Relaxed structures from a DFT study of these cases:
- SiCl4 adsorbed on amorphous Si3N4 with 4.3 NH2 and 4.3 NH per nm²
- the reaction N-H* + SiCl4 → N-SiCl3* + HCl on amorphous Si3N4 with 4.3 NH2 and 4.3 NH per nm²

They can include metastable forms and reference structures, such as a clean host or a free molecule. Learned potentials proposed many of the starting structures, and made any amorphous part.

A slab (Cl3H27N46Si32), relaxed in r2SCAN+rVV10 with the first 39 atoms held:
108
Lattice="10.7284 0 0 0.5929 10.8538 0 0 0 27.5" pbc="T T F"
H 2.188 4.547 6
H 5.754 2.33 6.18
H 10.494 4.26 6.169
H 3.997 7.335 6.398
H 6.981 8.052 6.418
H 3.483 2.948 6.589
H 6.258 10.457 6.727
H 5.228 4.858 6.786
Si 1.007 4.578 6.898
H 1.956 8.568 7.009
H 10.335 1.802 7.178
N 3.734 6.919 7.282
Si 5.192 1.868 7.478
N 3.711 2.662 7.536
N 8.811 6.255 7.483
H 2.967 10.382 7.474
N 5.474 0.144 7.553
H 8.732 0.884 7.606
H 11.187 8.916 7.608
N 0.959 6.191 7.706
Si 7.428 7.49 7.714
N 8.138 0.096 7.828
Si 4.791 5.75 7.882
Si 2.231 7.385 7.867
N 10.335 8.554 8.019
N 1.193 3.546 8.276
Si 10.277 6.88 8.401
N 3.258 10.443 8.433
Si 10.619 2.415 8.501
N 6.178 6.616 8.522
Si 6.696 0.455 8.708
N 6.376 2.136 8.84
Si 2.89 3.427 8.774
Si 9.291 9.658 8.783
Si 8.696 4.95 8.914
N 7.897 8.588 8.904
N 9.094 3.269 8.985
N 3.942 4.813 9.137
N 2.371 7.853 9.543
Si 2.262 0.794 9.617
N 0.539 1.139 9.561
Si 3.487 9.26 9.628
Si 7.495 3.03 9.841
N 9.803 5.958 9.788
N 7.273 4.741 9.89
N 3.08 2.258 9.994
N 4.979 8.625 10.002
Si 6.638 8.916 10.041
Si 6.424 6.2 10.218
N 7.097 10.531 10.344
N 9.64 10.521 10.317
Si 3.918 5.096 10.823
N 3.424 10.555 10.811
Si 10.52 0.274 10.891
Si 1.965 7.059 11.09
N 7.038 7.591 11.102
N 5.011 6.284 11.248
N 2.289 5.342 11.258
N 7.785 2.461 11.461
Si 10.036 5.735 11.451
Si 8.415 10.348 11.512
Si 3.65 2.447 11.621
N 4.629 3.791 11.598
Si 4.699 7.943 11.619
N 0.968 9.675 11.579
N 11.109 7.057 11.743
N 10.531 4.111 11.839
N 3.025 7.989 12.138
N 4.736 1.269 12.244
N 10.473 1.346 12.274
Si 9.431 2.773 12.285
Si 4.378 10.706 12.268
Si 1.473 4.263 12.404
Si 10.624 8.576 12.362
N 8.958 8.869 12.375
Si 6.445 1.78 12.55
H 5.074 4.02 12.482
N 8.719 6.02 12.505
N 2.218 2.687 12.572
Si 7.916 7.508 12.551
N 5.252 9.274 12.594
Si 2.152 9.371 12.802
N 7.372 0.389 12.898
Si 1.263 1.403 13.232
H 8.626 5.358 13.267
N 2.927 10.824 13.315
H 5.77 9.118 13.453
H 7.898 10.697 13.745
N 6.191 2.874 13.835
N 9.009 3.193 13.918
N 1.642 4.989 13.945
N 0.861 8.763 13.855
N 7.045 7.654 14.041
H 1.38 5.957 14.066
H 6.929 3.459 14.195
H 6.4 6.909 14.277
H 8.596 2.429 14.443
H 5.393 2.772 14.44
H 9.845 3.471 14.422
N 0.798 1.842 14.834
H 1.401 4.44 14.758
H 7.633 7.834 14.845
H 10.719 1.355 15.201
H 1.55 1.747 15.506
Si 11.168 8.766 15.451
Cl 9.745 10.197 15.917
Cl 10.261 7.005 16.008
Cl 2.036 9.092 16.669

A slab (Cl4H28N46Si32), relaxed in r2SCAN+rVV10 with the first 39 atoms held:
110
Lattice="10.7284 0 0 0.5929 10.8538 0 0 0 27.5" pbc="T T F"
H 2.188 4.547 6
H 5.754 2.33 6.18
H 10.494 4.261 6.169
H 3.997 7.335 6.398
H 6.981 8.052 6.417
H 3.483 2.948 6.589
H 6.258 10.457 6.727
H 5.228 4.859 6.786
Si 1.007 4.577 6.898
H 1.956 8.568 7.009
H 10.335 1.802 7.178
N 3.734 6.919 7.282
Si 5.192 1.868 7.478
N 3.711 2.662 7.536
N 8.811 6.255 7.483
H 2.967 10.382 7.474
N 5.474 0.144 7.553
H 8.732 0.884 7.605
H 11.187 8.916 7.608
N 0.959 6.191 7.706
Si 7.428 7.49 7.714
N 8.138 0.096 7.828
Si 4.791 5.75 7.882
Si 2.231 7.385 7.867
N 10.335 8.554 8.019
N 1.193 3.546 8.275
Si 10.277 6.88 8.401
N 3.258 10.443 8.433
Si 10.619 2.415 8.501
N 6.178 6.616 8.522
Si 6.697 0.455 8.707
N 6.376 2.136 8.839
Si 2.889 3.427 8.774
Si 9.291 9.658 8.783
Si 8.696 4.95 8.914
N 7.897 8.588 8.904
N 9.094 3.269 8.985
N 3.942 4.813 9.137
N 2.371 7.853 9.543
Si 2.266 0.794 9.615
N 0.547 1.143 9.559
Si 3.49 9.262 9.634
Si 7.493 3.032 9.84
N 9.806 5.962 9.791
N 7.276 4.745 9.891
N 3.076 2.265 9.998
N 4.983 8.624 9.996
Si 6.64 8.92 10.045
Si 6.428 6.208 10.221
N 7.104 10.536 10.342
N 9.648 10.534 10.305
Si 3.935 5.095 10.822
N 3.44 10.566 10.805
Si 10.535 0.257 10.885
Si 1.96 7.088 11.103
N 7.027 7.597 11.114
N 5.012 6.285 11.247
N 2.306 5.349 11.295
N 7.781 2.469 11.463
Si 10.011 5.768 11.456
Si 8.428 10.339 11.505
Si 3.673 2.443 11.613
N 4.642 3.791 11.596
Si 4.713 7.947 11.621
N 0.987 9.663 11.571
N 10.5 4.121 11.846
N 0.385 7.05 11.788
N 3.039 7.998 12.123
N 4.744 1.267 12.245
N 10.491 1.353 12.258
Si 9.409 2.745 12.285
Si 1.436 4.214 12.274
N 8.97 8.86 12.322
Si 4.381 10.703 12.27
Si 10.636 8.6 12.413
H 5.116 3.998 12.472
N 8.699 6.026 12.513
Si 6.454 1.761 12.559
N 2.228 2.712 12.574
Si 7.912 7.532 12.572
N 5.256 9.279 12.593
Si 2.155 9.36 12.835
N 7.382 0.373 12.891
Si 1.266 1.393 13.23
H 8.58 5.353 13.262
N 2.933 10.839 13.306
H 5.784 9.12 13.449
N 6.184 2.878 13.827
H 8.067 10.744 13.776
N 9.003 3.146 13.925
N 0.857 8.824 13.862
N 1.385 4.927 13.999
N 7.093 7.729 14.064
H 6.934 3.439 14.202
H 0.561 5.509 14.182
H 2.16 5.553 14.294
H 8.55 2.387 14.425
H 6.494 7.005 14.436
H 5.456 2.682 14.495
H 9.836 3.36 14.463
H 1.335 4.143 14.661
N 0.819 1.872 14.833
H 7.664 8.128 14.805
H 10.734 1.378 15.191
H 1.565 1.674 15.494
Cl 2.741 7.331 15.513
Si 0.713 8.529 15.525
Cl 9.489 9.693 15.679
Cl 10.425 6.778 16.103
Cl 1.557 9.766 16.952
